Relaxed surfaces of KGa11O17 (P63/mmc)

Miller indices refer to the conventional cell with roughly a = 5.8 Å, c = 23.5 Å. A slab's termination, or an adsorbate's site, needn't be the most stable one. Unless it was free, the lattice is the bulk crystal's, which may come from another functional.

A (11-25) slab (110 Ga, 10 K and 170 O atoms), relaxed in r2SCAN with the first 146 atoms held:
290
Lattice="10.111 0 0 5.0555 27.6765 0 0 0 30.2359" pbc="T T F"
Ga 5.055 8.451 12.018
Ga 9.264 11.345 12.104
Ga 4.209 11.352 12.092
Ga 8.418 25.187 12.098
Ga 3.37 3.419 12.33
Ga 1.685 8.939 12.321
O 10.111 25.892 12.536
O 4.26 6.725 12.567
O 3.465 9.452 12.639
O 7.606 12.123 12.625
O 2.551 12.164 12.558
K 3.37 14.986 12.638
O 6.741 14.986 12.638
O 8.426 20.405 12.566
O 13.576 20.52 12.637
O 9.316 23.333 12.569
O 5.101 25.982 12.592
O 5.101 3.99 12.684
O 10.111 4.08 12.74
O 9.316 6.638 12.707
O 8.426 9.567 12.71
O 7.606 17.849 12.651
O 12.662 17.807 12.718
O 4.26 23.247 12.709
Ga 13.481 26.553 12.946
Ga 11.796 21.033 12.955
Ga 8.418 4.785 13.178
Ga 4.209 18.619 13.184
Ga 9.264 18.627 13.172
Ga 6.749 10.579 13.338
Ga 5.055 21.52 13.258
Ga 5.902 24.421 13.332
Ga 10.958 24.414 13.344
Ga 6.741 16.488 13.57
Ga 8.426 22.008 13.561
O 6.741 5.797 13.806
O 5.851 8.726 13.809
O 5.055 11.284 13.776
O 10.065 11.374 13.832
O 5.851 19.794 13.807
O 7.56 25.233 13.798
K 1.685 0.378 13.878
O 8.426 0.378 13.878
O 7.56 3.241 13.891
O 1.59 5.912 13.877
O 10.906 8.639 13.949
O 5.01 17.059 13.924
O 10.906 19.707 13.947
O 6.646 22.52 13.879
O 12.616 25.191 13.865
O 2.505 3.199 13.958
O 10.111 17.148 13.98
O 11.796 22.636 13.95
Ga 3.37 6.425 14.195
Ga 11.796 11.945 14.186
Ga 0.847 4.011 14.424
Ga 5.902 4.019 14.412
Ga 11.804 17.853 14.418
Ga 10.111 6.912 14.498
Ga 4.209 9.806 14.584
Ga 9.264 9.813 14.572
Ga 13.473 23.648 14.578
Ga 8.426 1.88 14.81
Ga 6.741 7.4 14.801
O 9.316 5.186 15.047
O 7.606 10.625 15.038
O 13.481 18.865 15.046
O 4.26 21.794 15.049
O 5.055 24.353 15.016
O 8.521 7.913 15.119
O 2.551 10.583 15.105
K 8.426 13.447 15.118
O 11.796 13.447 15.118
O 12.662 16.31 15.131
O 8.521 18.981 15.117
O 10.157 24.443 15.072
O 5.055 2.541 15.22
O 10.157 2.451 15.164
O 4.26 5.099 15.187
O 3.37 8.028 15.19
O 7.606 16.268 15.198
O 9.316 21.708 15.189
Ga 6.741 19.493 15.435
Ga 8.426 25.013 15.426
Ga 3.362 3.246 15.658
Ga 4.209 17.088 15.652
Ga 9.264 17.08 15.664
Ga 10.111 19.981 15.738
Ga 1.693 9.04 15.818
Ga 5.902 22.874 15.824
Ga 10.958 22.882 15.812
Ga 13.481 20.469 16.041
Ga 11.796 14.949 16.05
O 1.685 4.258 16.286
O 10.906 7.187 16.289
O 10.111 9.745 16.256
O 5.01 9.835 16.312
O 10.906 18.254 16.287
O 7.56 23.652 16.345
O 12.616 23.694 16.278
O 2.505 1.702 16.371
O 7.56 1.66 16.438
O 6.646 4.373 16.357
O 5.851 7.1 16.429
O 10.065 15.519 16.404
O 5.851 18.168 16.427
O 11.701 20.981 16.359
O 6.741 21.097 16.43
O 8.426 26.515 16.358
K 11.796 26.515 16.358
O 5.055 15.609 16.46
Ga 8.426 4.886 16.675
Ga 6.741 10.406 16.666
Ga 0.847 2.48 16.892
Ga 5.902 2.472 16.904
Ga 6.749 16.314 16.898
Ga 5.055 5.373 16.978
Ga 4.209 8.274 17.052
Ga 9.264 8.267 17.064
Ga 8.418 22.109 17.058
Ga 3.37 0.341 17.29
Ga 1.685 5.861 17.281
O 4.26 3.647 17.527
O 2.551 9.086 17.518
O 8.426 17.326 17.526
O 9.316 20.255 17.529
O 10.111 22.814 17.496
O 5.101 0.912 17.644
O 3.465 6.374 17.599
O 7.606 9.044 17.585
K 3.37 11.908 17.598
O 6.741 11.908 17.598
O 7.606 14.771 17.611
O 3.465 17.442 17.597
O 5.101 22.903 17.552
O 10.111 1.002 17.7
O 9.316 3.56 17.667
O 8.426 6.489 17.67
O 12.662 14.729 17.678
O 4.26 20.168 17.669
Ga 11.796 17.954 17.915
Ga 13.481 23.474 17.906
Ga 8.418 1.707 18.138
Ga 4.209 15.541 18.144
Ga 9.264 15.548 18.132
Ga 5.055 18.442 18.218
O 9.813 7.407 7.578
Ga 8.335 7.721 8.488
O 5.541 11.496 8.721
O 6.754 8.734 8.785
O 7.417 6.176 8.9
O 2.504 6.298 8.861
Ga 10.981 7.038 8.946
O 11.567 8.991 8.947
O 10.405 20.398 8.855
O 10.073 14.59 8.97
K 1.231 3.484 9.105
O 10.677 11.741 9.15
O 8.797 3.184 9.259
Ga 11.697 14.879 9.533
Ga 5.966 7.141 9.587
Ga 3.073 9.327 9.563
Ga 10.089 10.028 9.645
Ga 4.374 12.509 9.613
Ga 6.654 10.423 9.718
Ga 9.288 13.038 9.694
Ga 11.882 20.822 9.721
Ga 8.427 4.789 9.803
O 2.765 13.487 9.776
O 7.636 13.746 10.03
O 13.474 21.809 10.022
O 4.623 24.564 9.975
O 10.09 5.732 10.117
O 4.327 8.186 10.136
O 9.212 8.362 10.093
O 8.408 10.958 10.092
K 8.212 16.434 10.113
O 7.614 19.329 10.12
O 12.811 19.268 10.127
O 8.633 22.037 10.148
O 5.011 5.672 10.234
O 10.202 27.623 10.19
O 3.267 11.007 10.277
Ga 9.25 20.069 10.256
O 9.532 24.804 10.327
O 12.246 16.321 10.364
Ga 3.244 6.248 10.534
Ga 3.563 0.313 10.817
Ga 11.756 12.074 10.792
Ga 4.165 20.234 10.81
Ga 7.042 22.44 10.783
Ga 10.097 23.109 10.831
K 7.331 1.767 10.856
Ga 13.571 23.528 10.948
Ga 5.75 25.627 10.873
Ga 10.991 26.059 10.868
Ga 11.84 17.938 11.052
O 7.368 26.611 11.094
O 5.034 12.917 11.304
O 10.967 21.375 11.329
O 11.804 23.962 11.289
O 12.676 26.669 11.291
O 2.46 4.723 11.367
O 1.776 7.348 11.386
O 6.645 7.472 11.414
O 10.874 10.266 11.403
O 10.153 12.896 11.414
O 10.128 18.602 11.351
O 5.803 21.272 11.384
O 2.98 1.833 11.468
O 7.541 4.812 11.489
O 5.808 10.172 11.454
O 5.085 18.757 11.479
O 6.828 24.098 11.536
Ga 6.824 13.492 11.628
Ga 8.438 7.967 11.732
Ga 10.912 5.627 11.84
Ga 6.859 19.346 11.785
Ga 5.865 5.552 11.939
Ga 5.799 21.313 18.259
Ga 10.997 21.289 18.337
Ga 6.849 7.533 18.419
Ga 8.452 18.879 18.48
Ga 6.833 13.386 18.601
O 13.278 25.132 18.618
K 6.746 25.292 18.571
O 6.822 2.788 18.717
O 5.081 8.139 18.764
O 10.151 14.002 18.819
O 10.865 16.646 18.846
O 5.816 16.744 18.789
O 6.675 19.463 18.844
O 7.514 22.194 18.789
O 2.519 0.143 18.909
O 10.976 5.499 18.913
O 5.798 5.619 18.858
O 10.126 8.303 18.903
O 11.869 19.557 18.869
O 12.613 22.147 18.861
O 1.691 2.887 18.996
O 5.048 14.005 18.951
O 7.345 0.275 19.163
Ga 1.74 8.932 19.174
Ga 3.463 3.376 19.283
Ga 0.882 0.876 19.376
Ga 5.738 1.275 19.366
Ga 10.088 3.787 19.401
Ga 7.049 4.46 19.436
Ga 4.164 6.657 19.42
Ga 11.761 14.797 19.439
Ga 13.66 26.624 19.46
Ga 13.345 20.669 19.758
O 9.506 2.092 19.908
O 2.196 10.546 19.88
Ga 9.24 6.824 19.974
O 3.252 15.898 19.97
O 5.031 21.2 20.017
O 8.632 4.859 20.093
O 2.701 7.618 20.121
O 7.605 7.569 20.098
K 8.194 10.36 20.067
O 8.397 16.022 20.136
O 4.33 18.679 20.097
O 5.15 26.972 20.066
O 3.361 5.08 20.219
O 7.634 13.196 20.221
O 9.219 18.608 20.16
O 10.168 21.27 20.16
Ga 8.423 21.556 20.181
O 4.581 2.295 20.266
Ga 1.766 6.066 20.518
O 2.755 13.409 20.469
Ga 9.321 13.789 20.542
Ga 6.632 16.429 20.512
Ga 4.359 14.38 20.632
Ga 10.08 16.845 20.59
Ga 11.729 11.964 20.704
Ga 13.153 17.571 20.686
Ga 5.916 19.689 20.66
O 10.655 15.131 21.083
O 10.102 12.26 21.259
O 11.531 17.874 21.329
O 10.398 6.499 21.379
Ga 11.005 19.818 21.371
O 12.678 20.42 21.428
O 7.408 20.674 21.39
O 5.515 15.406 21.533
O 6.725 18.144 21.487
Ga 8.315 19.06 21.806
O 9.768 19.518 22.688

A (11-24) slab (88 Ga, 8 K and 136 O atoms), relaxed in r2SCAN with the first 104 atoms held:
232
Lattice="10.111 0 0 0 26.2548 0 0 0 27.2117" pbc="T T F"
O 0.795 10.974 11.441
O 9.316 24.101 11.441
Ga 3.37 1.087 11.513
Ga 6.741 14.214 11.513
O 5.851 10.901 11.589
O 4.26 24.028 11.589
O 1.685 8.058 11.715
O 8.426 21.185 11.715
O 6.646 8.179 11.775
O 3.465 21.306 11.775
O 2.505 5.521 12.041
Ga 8.426 8.72 12.044
O 7.606 18.649 12.041
Ga 1.685 21.847 12.044
O 7.56 5.486 12.112
Ga 4.209 12.128 12.099
Ga 9.264 12.122 12.111
O 2.551 18.614 12.112
Ga 0.847 25.25 12.111
Ga 5.902 25.256 12.099
O 3.37 2.67 12.299
K 6.741 2.67 12.299
Ga 5.055 9.234 12.299
K 3.37 15.797 12.299
O 6.741 15.797 12.299
Ga 5.055 22.361 12.299
Ga 0.847 6.345 12.486
Ga 5.902 6.339 12.499
O 2.551 12.981 12.486
Ga 4.209 19.466 12.499
Ga 9.264 19.472 12.486
O 7.56 26.108 12.486
Ga 1.685 9.748 12.554
O 7.606 12.946 12.557
Ga 8.426 22.875 12.554
O 2.505 26.073 12.557
O 3.465 10.288 12.822
O 6.646 23.415 12.822
O 8.426 10.409 12.883
O 1.685 23.537 12.883
O 4.26 7.567 13.009
O 5.851 20.694 13.009
Ga 3.37 4.253 13.085
Ga 6.741 17.381 13.085
O 9.316 7.493 13.156
O 0.795 20.621 13.156
O 0 4.95 13.431
O 5.101 4.855 13.384
Ga 6.749 11.476 13.412
O 5.01 17.982 13.384
O 0 18.077 13.431
Ga 3.362 24.604 13.412
Ga 8.418 5.693 13.8
O 5.055 12.22 13.781
O 10.065 12.314 13.828
Ga 1.693 18.82 13.8
O 5.055 25.347 13.781
O 0.046 25.442 13.828
O 5.851 9.676 14.056
Ga 1.685 12.916 14.127
O 4.26 22.803 14.056
Ga 8.426 26.043 14.127
O 0.795 9.603 14.203
O 9.316 22.73 14.203
O 6.741 6.76 14.329
O 3.37 19.887 14.329
O 1.59 6.881 14.389
O 8.521 20.008 14.389
O 2.505 4.188 14.726
O 7.56 4.224 14.655
Ga 3.37 7.422 14.658
Ga 4.209 10.824 14.726
Ga 9.264 10.83 14.713
O 7.606 17.316 14.726
O 2.551 17.351 14.655
Ga 6.741 20.549 14.658
Ga 0.847 23.958 14.713
Ga 5.902 23.952 14.726
K 1.685 1.372 14.913
O 8.426 1.372 14.913
Ga 0 7.936 14.913
O 1.685 14.499 14.913
K 8.426 14.499 14.913
Ga 0 21.063 14.913
Ga 0.847 5.041 15.113
Ga 5.902 5.047 15.1
O 7.606 11.683 15.1
Ga 4.209 18.174 15.1
Ga 9.264 18.168 15.113
O 2.505 24.81 15.1
Ga 6.741 8.45 15.168
O 2.551 11.648 15.171
Ga 3.37 21.577 15.168
O 7.56 24.775 15.171
O 8.521 8.99 15.437
O 1.59 22.118 15.437
O 3.37 9.112 15.497
O 6.741 22.239 15.497
O 9.316 6.269 15.623
O 0.795 19.396 15.623
Ga 8.426 2.955 15.699
Ga 1.685 16.083 15.699
O 4.26 6.195 15.77
O 5.851 19.323 15.77
O 4.189 10.005 7.931
O 5.922 23.132 7.931
O 9.841 7.605 8.025
O 0.27 20.732 8.025
O 0.059 1.675 8.476
Ga 5.764 10.596 8.517
O 5.69 12.383 8.517
O 10.052 14.802 8.476
Ga 4.347 23.723 8.517
O 4.421 25.51 8.517
Ga 8.337 8.102 8.787
O 6.703 9.029 8.757
Ga 1.774 21.229 8.787
O 3.408 22.157 8.757
O 9.208 11.724 9.085
O 0.903 24.852 9.085
Ga 8.676 2.194 9.222
O 1.46 9.376 9.201
Ga 1.435 15.321 9.222
O 8.651 22.504 9.201
Ga 1.032 0.414 9.403
O 7.411 6.639 9.425
O 2.556 6.688 9.397
Ga 0.928 7.412 9.401
Ga 3.21 9.795 9.395
Ga 9.079 13.542 9.403
O 2.7 19.766 9.425
O 7.555 19.815 9.397
Ga 9.183 20.539 9.401
Ga 6.901 22.922 9.395
Ga 4.34 13.027 9.508
Ga 5.771 26.155 9.508
O 7.5 0.798 9.562
O 2.611 13.925 9.562
K 2.102 3.955 9.706
K 8.009 17.083 9.706
Ga 0.047 10.375 9.758
Ga 10.064 23.503 9.758
O 2.531 1.247 9.912
O 7.58 14.374 9.912
O 8.19 3.693 9.97
Ga 5.913 7.677 9.994
O 1.921 16.821 9.97
Ga 4.198 20.804 9.994
O 9.058 8.993 10.342
O 3.257 11.581 10.257
O 1.053 22.12 10.342
O 6.854 24.708 10.257
Ga 8.411 5.436 10.468
O 4.291 8.707 10.505
Ga 1.7 18.564 10.468
O 5.82 21.835 10.505
O 10.106 6.161 10.666
O 0.005 19.289 10.666
O 5.036 6.234 10.804
Ga 1.751 12.685 10.842
O 5.075 19.362 10.804
Ga 8.36 25.812 10.842
O 10.066 0.288 11.034
O 0.045 13.416 11.034
Ga 3.283 6.984 11.081
Ga 6.828 20.112 11.081
O 5.163 0.534 11.154
O 4.948 13.661 11.154
O 0.108 3.508 16.058
Ga 1.772 10.185 16.131
O 10.003 16.635 16.058
Ga 8.339 23.312 16.131
O 5.01 3.754 16.178
O 5.101 16.881 16.178
Ga 3.304 4.484 16.37
O 0.02 10.935 16.408
Ga 6.807 17.612 16.37
O 10.091 24.062 16.408
O 5.06 11.008 16.546
O 5.051 24.135 16.546
O 0.764 8.462 16.707
Ga 6.756 11.733 16.744
O 9.347 21.589 16.707
Ga 3.355 24.86 16.744
O 6.108 8.176 16.869
O 4.003 21.304 16.869
O 1.799 5.588 16.954
O 8.312 18.716 16.954
O 3.134 0.349 17.242
Ga 9.254 9.492 17.218
O 6.977 13.476 17.242
Ga 0.857 22.62 17.218
O 7.587 2.795 17.3
O 2.524 15.922 17.3
K 7.157 0.086 17.505
Ga 5.008 6.794 17.454
K 2.954 13.214 17.505
Ga 5.103 19.921 17.454
O 2.445 3.244 17.65
O 7.666 16.371 17.65
Ga 0.715 4.142 17.704
Ga 9.396 17.269 17.704
Ga 6.088 3.627 17.808
Ga 1.846 7.374 17.817
Ga 4.128 9.757 17.811
O 2.499 10.482 17.815
O 7.756 10.53 17.787
Ga 4.023 16.755 17.808
Ga 8.265 20.502 17.817
Ga 5.983 22.885 17.811
O 7.612 23.609 17.815
O 2.355 23.657 17.787
Ga 3.62 1.848 17.99
O 3.596 7.793 18.01
Ga 6.491 14.975 17.99
O 6.515 20.92 18.01
O 5.959 5.445 18.127
O 4.152 18.572 18.127
Ga 6.83 9.067 18.425
Ga 3.281 22.194 18.425
O 8.464 8.14 18.455
O 1.647 21.267 18.455
O 5.115 2.367 18.735
O 9.477 4.786 18.694
Ga 9.402 6.573 18.695
O 4.996 15.494 18.735
O 0.634 17.914 18.694
Ga 0.709 19.701 18.695
O 5.326 9.564 19.187
O 4.785 22.692 19.187
O 0.866 7.164 19.281
O 9.245 20.292 19.281

A (11-26) slab (110 Ga, 10 K and 170 O atoms), relaxed in r2SCAN with the first 122 atoms held:
290
Lattice="10.111 0 0 0 29.3206 0 0 0 28.9062" pbc="T T F"
Ga 3.37 2.646 11.997
Ga 1.685 17.306 11.997
Ga 5.055 7.687 12.112
Ga 0 22.347 12.112
Ga 6.741 12.728 12.227
Ga 8.426 27.388 12.227
O 5.101 3.185 12.399
Ga 4.209 10.571 12.432
Ga 9.264 10.563 12.443
O 10.065 17.845 12.399
Ga 0.847 25.231 12.432
Ga 5.902 25.223 12.443
O 0 3.27 12.462
O 4.26 5.92 12.513
Ga 1.685 8.147 12.455
O 5.055 17.93 12.462
O 0.795 20.58 12.513
Ga 3.37 22.808 12.455
O 9.316 5.822 12.645
O 5.851 20.482 12.645
O 3.465 8.631 12.815
O 1.59 23.292 12.815
O 8.426 8.74 12.896
O 6.741 23.4 12.896
Ga 8.418 3.935 12.957
O 2.551 11.341 12.964
O 7.606 11.294 13.028
Ga 6.749 18.596 12.957
O 2.505 26.001 12.964
O 7.56 25.954 13.028
K 3.37 14.145 13.283
O 6.741 14.145 13.283
K 1.685 28.806 13.283
O 8.426 28.806 13.283
O 7.56 2.337 13.537
O 7.606 16.997 13.537
O 2.505 2.29 13.601
Ga 6.749 9.695 13.608
O 2.551 16.95 13.601
Ga 8.418 24.356 13.608
O 6.741 4.891 13.669
O 1.59 4.999 13.75
O 8.426 19.551 13.669
O 3.465 19.66 13.75
O 5.851 7.809 13.92
O 9.316 22.469 13.92
Ga 0.847 3.059 14.134
Ga 5.902 3.068 14.122
Ga 3.37 5.483 14.11
O 0.795 7.71 14.052
O 5.055 10.361 14.103
Ga 4.209 17.72 14.134
Ga 9.264 17.728 14.122
Ga 1.685 20.144 14.11
O 4.26 22.371 14.052
O 0 25.021 14.103
O 10.065 10.446 14.167
O 5.101 25.106 14.167
Ga 8.426 0.903 14.338
Ga 6.741 15.563 14.338
Ga 0 5.944 14.453
Ga 5.055 20.604 14.453
Ga 1.685 10.984 14.568
Ga 3.37 25.645 14.568
O 0.046 1.442 14.74
O 5.01 16.102 14.74
O 5.055 1.526 14.803
Ga 6.741 6.404 14.796
Ga 4.209 8.819 14.784
Ga 9.264 8.828 14.773
O 0 16.187 14.803
Ga 8.426 21.064 14.796
Ga 0.847 23.48 14.784
Ga 5.902 23.488 14.773
O 9.316 4.177 14.854
O 5.851 18.837 14.854
O 4.26 4.079 14.986
O 0.795 18.739 14.986
O 8.521 6.888 15.156
O 3.37 6.997 15.237
O 6.646 21.548 15.156
O 1.685 21.657 15.237
Ga 3.362 2.192 15.298
O 7.606 9.598 15.305
Ga 1.693 16.852 15.298
O 7.56 24.258 15.305
O 2.551 9.55 15.369
O 2.505 24.21 15.369
O 1.685 12.402 15.624
K 8.426 12.402 15.624
O 3.37 27.062 15.624
K 6.741 27.062 15.624
O 7.56 0.546 15.942
O 2.505 0.594 15.878
Ga 1.693 7.952 15.949
O 7.606 15.207 15.942
O 2.551 15.254 15.878
Ga 3.362 22.612 15.949
O 1.685 3.147 16.01
O 3.37 17.808 16.01
O 6.646 3.256 16.091
O 8.521 17.916 16.091
O 0.795 6.065 16.261
O 4.26 20.726 16.261
O 5.851 5.967 16.393
O 0 8.617 16.444
O 9.316 20.627 16.393
O 5.055 23.278 16.444
Ga 0.847 1.324 16.463
Ga 5.902 1.316 16.475
Ga 8.426 3.74 16.451
O 5.01 8.702 16.507
Ga 4.209 15.985 16.463
Ga 9.264 15.976 16.475
Ga 6.741 18.4 16.451
O 0.046 23.363 16.507
Ga 1.685 13.82 16.679
Ga 3.37 28.48 16.679
Ga 5.055 4.2 16.794
Ga 0 18.861 16.794
Ga 6.741 9.241 16.909
Ga 8.426 23.901 16.909
O 9.817 7.034 7.608
O 5.406 21.669 7.564
Ga 8.338 7.274 8.54
Ga 6.859 22.053 8.484
O 2.499 20.65 8.743
K 1.233 3.003 8.813
O 7.419 5.699 8.81
O 2.506 5.802 8.783
O 7.767 20.407 8.762
Ga 4.168 21.255 8.848
O 8.792 2.681 8.931
Ga 0.876 6.54 8.938
O 6.753 8.26 8.914
O 8.446 22.939 8.889
O 1.464 8.487 9.096
O 5.537 11.042 9.097
O 3.631 23.184 9.062
O 9.699 25.654 9.084
O 0.573 11.209 9.543
Ga 8.427 4.243 9.598
Ga 5.967 6.596 9.582
O 10.014 14.021 9.597
Ga 9.257 21.329 9.572
O 4.536 25.898 9.56
O 5.13 28.749 9.642
Ga 3.074 8.778 9.748
Ga 2.007 23.452 9.717
Ga 10.1 9.458 9.878
Ga 6.751 19.418 9.882
O 5.004 19.69 9.932
Ga 5.083 24.143 9.887
O 10.089 5.148 9.994
Ga 6.645 9.864 9.982
Ga 8.542 24.58 10.003
O 5.015 5.076 10.101
Ga 4.354 11.959 10.067
O 0.03 19.766 10.084
Ga 0.733 26.63 10.059
O 4.331 7.594 10.212
O 9.207 7.779 10.193
Ga 9.23 12.404 10.199
Ga 1.519 14.299 10.199
O 0.733 22.283 10.223
O 5.937 22.335 10.159
Ga 5.907 27.18 10.234
Ga 3.517 29.049 10.229
O 2.752 12.944 10.329
O 2.338 27.594 10.328
Ga 3.247 5.618 10.45
O 8.408 10.376 10.378
Ga 1.83 20.264 10.383
O 6.773 24.891 10.424
K 7.366 1.22 10.524
O 3.262 10.403 10.586
O 1.823 25.05 10.586
O 7.628 27.626 10.588
O 7.592 13.107 10.653
O 2.9 1.174 10.979
O 2.462 4.032 11.15
O 1.917 15.73 11.145
Ga 1.635 11.405 11.21
K 8.4 15.559 11.163
O 2.551 18.718 11.165
O 7.653 18.669 11.226
Ga 3.422 26.107 11.204
O 7.537 4.107 11.274
O 1.776 6.648 11.378
O 6.647 6.772 11.425
O 3.3 21.287 11.378
O 8.496 21.392 11.405
O 4.307 24.185 11.647
Ga 0.804 4.892 11.71
O 5.803 9.466 11.687
O 0.763 9.553 11.652
Ga 4.177 19.517 11.737
O 9.36 24.099 11.697
Ga 5.863 4.813 11.8
Ga 8.44 7.228 11.795
O 4.981 12.222 11.805
Ga 9.37 19.488 11.817
Ga 6.712 21.937 11.807
O 0.071 26.844 11.782
O 0.03 12.176 11.892
O 5.028 26.826 11.912
O 5.083 14.382 16.994
O 10.081 29.032 17.014
Ga 1.671 4.659 17.112
Ga 4.248 7.075 17.106
O 10.04 14.364 17.124
Ga 3.399 19.271 17.099
Ga 0.741 21.72 17.089
O 5.13 28.986 17.102
O 4.308 2.421 17.219
Ga 9.307 6.995 17.197
O 0.751 17.108 17.209
Ga 5.934 21.691 17.169
O 9.348 2.334 17.254
O 5.804 17.023 17.259
O 3.464 5.115 17.482
O 8.335 5.239 17.528
O 1.615 19.816 17.501
O 6.811 19.921 17.529
O 2.574 7.78 17.632
Ga 8.476 0.482 17.696
Ga 6.689 15.101 17.702
O 2.458 22.539 17.68
O 7.56 22.49 17.741
K 1.711 25.649 17.743
O 7.649 7.855 17.757
O 8.194 25.478 17.761
O 7.211 10.713 17.927
O 6.849 1.484 18.32
O 2.483 13.582 18.318
O 8.288 16.158 18.32
O 2.519 28.101 18.253
K 2.745 10.667 18.382
O 1.703 1.511 18.528
Ga 6.864 6.269 18.456
O 3.338 16.317 18.482
Ga 8.281 20.944 18.523
O 7.773 13.614 18.579
O 7.359 28.264 18.577
O 0.904 4.108 18.714
O 5.78 4.293 18.694
Ga 6.594 12.159 18.678
Ga 4.204 14.028 18.672
O 4.174 18.873 18.747
O 9.378 18.925 18.683
Ga 8.592 26.908 18.707
Ga 0.881 28.804 18.707
O 5.096 6.811 18.805
Ga 9.377 14.578 18.847
O 10.081 21.441 18.822
Ga 5.757 29.249 18.839
Ga 3.466 2.023 18.924
O 0.022 6.739 18.913
Ga 1.569 16.628 18.903
Ga 0.011 2.429 19.028
Ga 5.028 17.065 19.019
O 5.107 21.518 18.974
Ga 3.36 21.79 19.024
Ga 7.037 3.109 19.159
Ga 8.104 17.756 19.189
Ga 4.144 5.291 19.324
Ga 1.684 7.644 19.308
O 4.981 12.459 19.265
O 5.575 15.31 19.346
Ga 0.854 19.878 19.334
O 0.097 27.187 19.309
O 9.538 0.678 19.363
O 4.574 0.845 19.81
O 8.647 3.401 19.81
O 0.412 15.554 19.822
O 6.48 18.024 19.844
O 3.358 3.627 19.992
Ga 9.235 5.348 19.968
O 1.319 9.206 19.975
O 1.665 18.269 20.017
O 7.605 6.085 20.123
O 2.692 6.188 20.096
K 8.878 8.884 20.094
Ga 5.943 19.952 20.058
O 2.344 20.801 20.144
O 7.612 20.558 20.163
Ga 1.773 4.613 20.366
Ga 3.252 19.155 20.423
O 0.294 4.853 21.298
O 4.705 19.539 21.342
